Relaxed structures: P63/mmc Cr2AlC(0001) on Pm-3n W(110)

10 cells of Cr2AlC(0001) on 2 of W(110), with [1-100] along [001]; the film is strained by +3.0% and +0.9% in the plane and −1.6% along its normal. The learned potential PET-MAD placed the film on the substrate, for up to three pairs of terminations. DFT then relaxed up to 6 Å on each side of the interface, with the rest of the substrate held and the rest of the film rigid, and the same atoms of each slab alone.

The interface (20 Al, 20 C, 40 Cr and 64 W atoms), relaxed in r2SCAN+rVV10:
144
Lattice="5.037 0 0 0 14.2469 0 0 0 38.4" pbc="T T F"
W 1.268 1.779 6.577
W 3.787 1.777 6.576
W 1.268 8.903 6.577
W 3.787 8.9 6.576
W 2.517 4.515 7.263
W 0.004 6.162 7.265
W 2.517 11.639 7.263
W 0.004 13.286 7.265
W 0 3.604 8.049
W 2.523 7.077 8.047
W 0 10.728 8.049
W 2.523 14.2 8.047
W 0 0.848 9.035
W 2.519 2.713 9.036
W 0 7.971 9.035
W 2.519 9.837 9.036
W 1.259 5.341 9.906
W 3.778 5.343 9.909
W 1.259 12.465 9.906
W 3.778 12.467 9.909
W 2.518 0.884 10.785
W 5.037 2.677 10.785
W 2.518 8.007 10.785
W 5.037 9.8 10.785
W 0 0 11.683
W 2.519 3.562 11.683
W 0 7.124 11.683
W 2.519 10.685 11.683
W 0 4.452 12.573
W 2.519 6.233 12.573
W 0 11.576 12.573
W 2.519 13.357 12.573
W 1.259 1.781 13.464
W 3.778 1.781 13.464
W 1.259 8.904 13.464
W 3.778 8.904 13.464
W 2.519 4.452 14.354
W 0 6.233 14.354
W 2.519 11.576 14.354
W 0 13.357 14.354
W 2.509 0.015 15.265
W 5.027 3.546 15.265
W 2.52 7.135 15.255
W 0.002 10.673 15.255
W 5.027 0.866 16.181
W 2.508 2.695 16.181
W 5.036 7.987 16.171
W 2.518 9.821 16.171
W 1.254 5.335 16.993
W 3.774 5.343 16.988
W 1.256 12.464 16.988
W 3.773 12.473 16.993
W 2.495 0.918 17.927
W 5.013 2.642 17.927
W 2.526 8.032 17.886
W 0.008 9.775 17.886
W 5.001 0.123 19.009
W 2.482 3.438 19.009
W 0.011 7.3 19.008
W 2.531 10.507 19.009
W 4.998 4.723 19.411
W 2.508 6.004 19.41
W 5.028 11.803 19.41
W 2.481 13.083 19.411
Cr 3.777 1.037 21.248
Cr 1.258 2.514 21.248
Cr 1.364 8.14 21.207
Cr 3.883 9.657 21.206
Cr 3.757 3.959 21.436
Cr 3.89 6.707 21.393
Cr 1.371 11.092 21.393
Cr 1.238 13.84 21.437
Cr 1.305 5.329 21.479
Cr 3.823 12.469 21.479
C 0.393 1.083 22.333
C 2.911 2.468 22.332
C 3.039 8.204 22.269
C 0.521 9.594 22.268
C 0.439 3.866 22.427
C 0.516 6.793 22.427
C 3.034 11.005 22.426
C 2.957 13.931 22.427
C 2.992 5.339 22.523
C 0.473 12.458 22.523
Cr 2.09 1.094 23.402
Cr 4.608 2.457 23.402
Cr 2.176 6.834 23.442
Cr 4.706 8.23 23.373
Cr 2.187 9.567 23.372
Cr 4.695 10.963 23.442
Cr 2.104 3.863 23.473
Cr 4.661 5.344 23.506
Cr 2.141 12.453 23.506
Cr 4.622 13.934 23.473
Al 3.767 1.076 25.519
Al 1.249 2.474 25.519
Al 3.803 3.892 25.526
Al 1.314 5.348 25.529
Al 3.825 6.793 25.521
Al 1.292 8.202 25.51
Al 3.81 9.595 25.51
Al 1.307 11.003 25.52
Al 3.833 12.449 25.529
Al 1.284 13.905 25.526
Cr 2.143 1.062 27.581
Cr 4.662 2.487 27.581
Cr 2.143 3.912 27.581
Cr 4.662 5.337 27.581
Cr 2.143 6.761 27.581
Cr 4.662 8.186 27.581
Cr 2.143 9.611 27.581
Cr 4.662 11.035 27.581
Cr 2.143 12.46 27.581
Cr 4.662 13.885 27.581
C 0.467 1.063 28.643
C 2.986 2.488 28.643
C 0.467 3.912 28.643
C 2.986 5.337 28.643
C 0.467 6.762 28.643
C 2.986 8.186 28.643
C 0.467 9.611 28.643
C 2.986 11.036 28.643
C 0.467 12.46 28.643
C 2.986 13.885 28.643
Cr 3.829 1.062 29.678
Cr 1.311 2.487 29.678
Cr 3.829 3.912 29.678
Cr 1.311 5.337 29.678
Cr 3.829 6.761 29.678
Cr 1.311 8.186 29.678
Cr 3.829 9.611 29.678
Cr 1.311 11.035 29.678
Cr 3.829 12.46 29.678
Cr 1.311 13.885 29.678
Al 2.158 1.068 31.826
Al 4.676 2.493 31.826
Al 2.158 3.918 31.826
Al 4.676 5.342 31.826
Al 2.158 6.767 31.826
Al 4.676 8.192 31.826
Al 2.158 9.616 31.826
Al 4.676 11.041 31.826
Al 2.158 12.466 31.826
Al 4.676 13.89 31.826

The strained slab of P63/mmc Cr2AlC(0001) alone (20 Al, 20 C and 40 Cr atoms), relaxed in r2SCAN+rVV10:
80
Lattice="5.037 0 0 0 14.2469 0 0 0 24" pbc="T T F"
Cr 3.795 1.058 6.8
Cr 1.277 2.482 6.8
Cr 3.795 3.907 6.8
Cr 1.277 5.332 6.8
Cr 3.795 6.756 6.8
Cr 1.277 8.181 6.8
Cr 3.795 9.606 6.8
Cr 1.277 11.031 6.8
Cr 3.795 12.455 6.8
Cr 1.277 13.88 6.8
C 0.437 1.058 7.782
C 2.955 2.482 7.782
C 0.437 3.907 7.782
C 2.955 5.332 7.782
C 0.437 6.756 7.782
C 2.955 8.181 7.782
C 0.437 9.606 7.782
C 2.955 11.031 7.782
C 0.437 12.455 7.782
C 2.955 13.88 7.782
Cr 2.12 1.058 8.852
Cr 4.639 2.482 8.852
Cr 2.12 3.907 8.852
Cr 4.639 5.332 8.852
Cr 2.12 6.756 8.852
Cr 4.639 8.181 8.852
Cr 2.12 9.606 8.852
Cr 4.639 11.03 8.852
Cr 2.12 12.455 8.852
Cr 4.639 13.88 8.852
Al 3.78 1.057 10.919
Al 1.262 2.482 10.919
Al 3.78 3.907 10.919
Al 1.262 5.331 10.919
Al 3.78 6.756 10.919
Al 1.262 8.181 10.919
Al 3.78 9.605 10.919
Al 1.262 11.03 10.919
Al 3.78 12.455 10.919
Al 1.262 13.88 10.919
Cr 2.113 1.057 12.978
Cr 4.632 2.481 12.978
Cr 2.113 3.906 12.978
Cr 4.632 5.331 12.978
Cr 2.113 6.755 12.978
Cr 4.632 8.18 12.978
Cr 2.113 9.605 12.978
Cr 4.632 11.029 12.978
Cr 2.113 12.454 12.978
Cr 4.632 13.879 12.978
C 0.437 1.057 14.04
C 2.955 2.482 14.04
C 0.437 3.906 14.04
C 2.955 5.331 14.04
C 0.437 6.756 14.04
C 2.955 8.181 14.04
C 0.437 9.605 14.04
C 2.955 11.03 14.04
C 0.437 12.455 14.04
C 2.955 13.879 14.04
Cr 3.799 1.057 15.075
Cr 1.28 2.481 15.075
Cr 3.799 3.906 15.075
Cr 1.28 5.331 15.075
Cr 3.799 6.755 15.075
Cr 1.28 8.18 15.075
Cr 3.799 9.605 15.075
Cr 1.28 11.03 15.075
Cr 3.799 12.454 15.075
Cr 1.28 13.879 15.075
Al 2.128 1.062 17.222
Al 4.646 2.487 17.222
Al 2.128 3.912 17.222
Al 4.646 5.336 17.222
Al 2.128 6.761 17.222
Al 4.646 8.186 17.222
Al 2.128 9.611 17.222
Al 4.646 11.035 17.222
Al 2.128 12.46 17.222
Al 4.646 13.884 17.222

The interface (20 Al, 20 C, 40 Cr and 64 W atoms), relaxed in r2SCAN+rVV10:
144
Lattice="5.037 0 0 0 14.2469 0 0 0 40.32" pbc="T T F"
W 0.009 6.944 7.421
W 0.009 14.067 7.421
W 2.532 6.503 8.1
W 2.532 13.626 8.1
W 0.01 4.253 8.284
W 0.01 11.376 8.284
W 1.265 1.752 9.119
W 3.783 1.754 9.12
W 1.265 8.875 9.119
W 3.783 8.877 9.12
W 2.521 4.447 9.702
W 2.521 11.57 9.702
W 0.005 6.198 9.825
W 0.005 13.322 9.825
W 0.002 3.551 10.798
W 2.521 7.099 10.77
W 0.002 10.674 10.798
W 2.521 14.222 10.77
W 2.517 2.703 11.642
W 2.517 9.826 11.642
W 5.035 0.864 11.662
W 5.035 7.988 11.662
W 1.261 5.332 12.51
W 3.777 5.334 12.512
W 1.261 12.455 12.51
W 3.777 12.458 12.512
W 2.519 0.89 13.416
W 0 2.671 13.416
W 2.519 8.014 13.416
W 0 9.795 13.416
W 0 0 14.306
W 2.519 3.562 14.306
W 0 7.124 14.306
W 2.519 10.685 14.306
W 0 4.452 15.197
W 2.519 6.233 15.197
W 0 11.576 15.197
W 2.519 13.357 15.197
W 1.262 1.803 16.099
W 3.777 1.805 16.098
W 1.264 8.89 16.073
W 3.778 8.892 16.074
W 2.519 4.446 17.012
W 0.001 6.197 16.97
W 2.521 11.588 16.962
W 0.003 13.385 16.965
W 0.004 10.687 17.832
W 2.523 0.033 17.856
W 0.003 3.569 17.935
W 2.52 7.094 17.868
W 0.006 0.937 18.748
W 0.005 7.988 18.688
W 2.523 9.79 18.69
W 2.525 2.707 18.849
W 1.259 12.456 19.6
W 3.784 12.456 19.6
W 1.258 5.308 19.745
W 3.776 5.308 19.732
W 2.526 8.006 20.427
W 0.01 9.822 20.425
W 2.531 0.796 20.465
W 0.016 2.725 20.628
Al 5.036 7.183 21.246
Al 0.001 14.166 21.226
W 2.524 10.707 21.273
W 2.486 3.631 21.713
Al 4.955 4.826 22.317
Al 5.022 11.564 22.306
Al 2.473 13.078 22.298
Al 2.451 6.283 22.363
Al 1.296 8.958 22.734
Al 3.797 8.972 22.732
Al 1.333 1.461 22.799
Al 3.825 1.571 22.792
Cr 2.589 5.079 24.545
Cr 0.069 6.581 24.508
Cr 2.566 10.816 24.462
Cr 0.092 3.625 24.577
Cr 2.57 7.975 24.691
Cr 0.059 12.337 24.664
Cr 2.577 13.816 24.704
Cr 0.058 0.904 24.811
Cr 2.575 2.318 24.755
Cr 0.051 9.398 24.772
C 0.899 5.141 25.543
C 3.441 6.523 25.593
C 0.908 10.885 25.613
C 3.403 12.286 25.577
C 3.457 3.746 25.652
C 0.897 7.956 25.701
C 3.387 9.438 25.689
C 0.919 13.701 25.72
C 3.415 0.909 25.806
C 0.906 2.314 25.779
Cr 1.733 3.78 26.717
Cr 4.28 5.154 26.653
Cr 1.736 6.526 26.677
Cr 4.253 7.952 26.72
Cr 1.749 9.45 26.72
Cr 4.23 10.885 26.688
Cr 1.766 12.257 26.687
Cr 1.746 0.883 26.816
Cr 4.263 2.359 26.786
Cr 4.247 13.679 26.762
Al 0.074 0.881 28.791
Al 2.593 2.306 28.791
Al 0.074 3.73 28.791
Al 2.593 5.155 28.791
Al 0.074 6.58 28.791
Al 2.593 8.005 28.791
Al 0.074 9.429 28.791
Al 2.593 10.854 28.791
Al 0.074 12.278 28.791
Al 2.593 13.703 28.791
Cr 1.748 0.886 30.871
Cr 4.267 2.311 30.871
Cr 1.748 3.735 30.871
Cr 4.267 5.16 30.871
Cr 1.748 6.585 30.871
Cr 4.267 8.009 30.871
Cr 1.748 9.434 30.871
Cr 4.267 10.859 30.871
Cr 1.748 12.284 30.871
Cr 4.267 13.708 30.871
C 3.422 0.885 31.948
C 0.903 2.31 31.948
C 3.422 3.735 31.948
C 0.903 5.159 31.948
C 3.422 6.584 31.948
C 0.903 8.009 31.948
C 3.422 9.433 31.948
C 0.903 10.858 31.948
C 3.422 12.283 31.948
C 0.903 13.707 31.948
Cr 0.058 0.883 32.918
Cr 2.577 2.308 32.918
Cr 0.058 3.733 32.918
Cr 2.577 5.157 32.918
Cr 0.058 6.582 32.918
Cr 2.577 8.007 32.918
Cr 0.058 9.432 32.918
Cr 2.577 10.856 32.918
Cr 0.058 12.281 32.918
Cr 2.577 13.706 32.918

The strained slab of P63/mmc Cr2AlC(0001) alone (20 Al, 20 C and 40 Cr atoms), relaxed in r2SCAN+rVV10:
80
Lattice="5.037 0 0 0 14.2469 0 0 0 24" pbc="T T F"
Al 1.745 0.896 6.887
Al 4.263 2.331 6.887
Al 1.745 3.745 6.887
Al 4.263 5.18 6.887
Al 1.745 6.595 6.887
Al 4.263 8.03 6.887
Al 1.745 9.444 6.887
Al 4.264 10.879 6.887
Al 1.744 12.294 6.887
Al 4.263 13.729 6.888
Cr 0.074 0.902 8.941
Cr 2.593 2.325 8.941
Cr 0.074 3.751 8.941
Cr 2.593 5.174 8.941
Cr 0.074 6.601 8.941
Cr 2.593 8.024 8.941
Cr 0.074 9.45 8.941
Cr 2.593 10.873 8.941
Cr 0.074 12.299 8.941
Cr 2.593 13.722 8.941
C 3.434 0.901 9.987
C 0.915 2.326 9.987
C 3.433 3.75 9.987
C 0.915 5.175 9.987
C 3.434 6.6 9.987
C 0.915 8.024 9.987
C 3.434 9.449 9.987
C 0.915 10.874 9.987
C 3.434 12.298 9.987
C 0.915 13.723 9.987
Cr 1.756 0.9 11.035
Cr 4.274 2.326 11.035
Cr 1.755 3.75 11.035
Cr 4.274 5.175 11.035
Cr 1.756 6.599 11.035
Cr 4.274 8.025 11.035
Cr 1.755 9.449 11.035
Cr 4.274 10.874 11.035
Cr 1.756 12.298 11.035
Cr 4.274 13.723 11.035
Al 0.088 0.9 13.094
Al 2.606 2.325 13.094
Al 0.088 3.749 13.094
Al 2.606 5.174 13.094
Al 0.088 6.599 13.094
Al 2.606 8.023 13.094
Al 0.088 9.448 13.094
Al 2.606 10.873 13.094
Al 0.088 12.297 13.094
Al 2.606 13.722 13.094
Cr 1.761 0.905 15.174
Cr 4.28 2.329 15.174
Cr 1.761 3.754 15.174
Cr 4.28 5.179 15.174
Cr 1.761 6.604 15.174
Cr 4.28 8.028 15.174
Cr 1.761 9.453 15.174
Cr 4.28 10.878 15.174
Cr 1.761 12.302 15.174
Cr 4.28 13.727 15.174
C 3.435 0.904 16.251
C 0.916 2.329 16.251
C 3.435 3.753 16.251
C 0.916 5.178 16.251
C 3.435 6.603 16.251
C 0.916 8.027 16.251
C 3.435 9.452 16.251
C 0.916 10.877 16.251
C 3.435 12.302 16.251
C 0.916 13.726 16.251
Cr 0.071 0.902 17.221
Cr 2.59 2.327 17.221
Cr 0.071 3.752 17.221
Cr 2.59 5.176 17.221
Cr 0.071 6.601 17.221
Cr 2.59 8.026 17.221
Cr 0.071 9.45 17.221
Cr 2.59 10.875 17.221
Cr 0.071 12.3 17.221
Cr 2.59 13.725 17.221

The interface (20 Al, 20 C, 40 Cr and 64 W atoms), relaxed in r2SCAN+rVV10:
144
Lattice="5.037 0 0 0 14.2469 0 0 0 40.32" pbc="T T F"
W 0.009 6.944 7.319
W 0.009 14.067 7.319
W 2.532 6.503 7.998
W 2.532 13.626 7.998
W 0.01 4.253 8.182
W 0.01 11.376 8.182
W 1.265 1.752 9.017
W 3.783 1.754 9.018
W 1.265 8.875 9.017
W 3.783 8.877 9.018
W 2.521 4.447 9.6
W 2.521 11.57 9.6
W 0.005 6.198 9.723
W 0.005 13.322 9.723
W 0.002 3.551 10.696
W 2.521 7.099 10.668
W 0.002 10.674 10.696
W 2.521 14.222 10.668
W 2.517 2.703 11.54
W 2.517 9.826 11.54
W 5.035 0.864 11.56
W 5.035 7.988 11.56
W 1.261 5.332 12.408
W 3.777 5.334 12.41
W 1.261 12.455 12.408
W 3.777 12.458 12.41
W 2.519 0.89 13.314
W 0 2.671 13.314
W 2.519 8.014 13.314
W 0 9.795 13.314
W 0 0 14.204
W 2.519 3.562 14.204
W 0 7.124 14.204
W 2.519 10.685 14.204
W 0 4.452 15.095
W 2.519 6.233 15.095
W 0 11.576 15.095
W 2.519 13.357 15.095
W 1.236 1.771 15.989
W 3.759 1.771 15.985
W 1.252 8.901 15.973
W 3.783 8.906 15.994
W 2.532 4.43 16.876
W 0.002 6.253 16.867
W 2.495 11.581 16.865
W 5.013 13.367 16.863
W 2.525 7.115 17.728
W 0.011 3.562 17.78
W 4.979 10.7 17.793
W 2.508 14.242 17.764
W 2.489 2.614 18.629
W 2.481 9.724 18.569
W 4.993 0.869 18.68
W 0.028 8.004 18.725
W 1.321 5.407 19.536
W 3.867 5.396 19.49
W 1.169 12.532 19.451
W 3.717 12.59 19.756
W 4.998 2.693 20.418
W 2.812 7.775 20.373
W 4.805 9.932 20.441
W 2.195 0.779 20.473
W 2.244 10.553 20.973
W 2.533 3.687 21.108
Cr 0.531 4.347 22.314
Cr 3.282 5.92 22.317
Cr 0.793 7.244 22.375
Cr 1.033 12.862 22.44
Cr 3.537 0.046 22.51
Cr 1.041 1.517 22.631
Cr 3.412 8.684 22.615
Cr 3.638 11.48 22.613
Cr 3.632 2.592 22.732
Cr 0.815 9.998 22.784
C 2.531 4.297 23.251
C 4.978 5.833 23.405
C 0.188 0.035 23.539
C 2.466 7.199 23.509
C 2.682 12.882 23.537
C 0.146 2.923 23.728
C 0.007 8.552 23.683
C 2.599 10.064 23.679
C 0.188 11.51 23.696
C 2.658 1.378 23.754
Cr 1.665 5.704 24.435
Cr 4.173 4.393 24.521
Cr 1.823 2.983 24.602
Cr 4.178 7.127 24.592
Cr 4.366 12.909 24.649
Cr 1.828 14.224 24.65
Cr 1.716 8.546 24.657
Cr 4.225 10.046 24.744
Cr 1.845 11.505 24.665
Cr 4.382 1.396 24.755
Al 3.45 0.019 26.743
Al 0.987 1.487 26.731
Al 3.431 2.94 26.711
Al 0.871 4.343 26.675
Al 3.358 5.726 26.676
Al 0.872 7.122 26.676
Al 3.408 8.559 26.725
Al 0.936 10.018 26.731
Al 3.441 11.472 26.745
Al 0.918 12.881 26.741
Cr 1.763 0.047 28.774
Cr 4.281 1.471 28.774
Cr 1.763 2.896 28.774
Cr 4.281 4.321 28.774
Cr 1.763 5.745 28.774
Cr 4.281 7.17 28.774
Cr 1.763 8.595 28.774
Cr 4.281 10.02 28.774
Cr 1.763 11.444 28.774
Cr 4.281 12.869 28.774
C 0.086 0.047 29.836
C 2.605 1.472 29.836
C 0.086 2.896 29.836
C 2.605 4.321 29.836
C 0.086 5.746 29.836
C 2.605 7.17 29.836
C 0.086 8.595 29.836
C 2.605 10.02 29.836
C 0.086 11.445 29.836
C 2.605 12.869 29.836
Cr 3.448 0.047 30.871
Cr 0.93 1.471 30.871
Cr 3.448 2.896 30.871
Cr 0.93 4.321 30.871
Cr 3.448 5.745 30.871
Cr 0.93 7.17 30.871
Cr 3.448 8.595 30.871
Cr 0.93 10.02 30.871
Cr 3.448 11.444 30.871
Cr 0.93 12.869 30.871
Al 1.777 0.052 33.019
Al 4.296 1.477 33.019
Al 1.777 2.902 33.019
Al 4.296 4.326 33.019
Al 1.777 5.751 33.019
Al 4.296 7.176 33.019
Al 1.777 8.601 33.019
Al 4.296 10.025 33.019
Al 1.777 11.45 33.019
Al 4.296 12.874 33.019
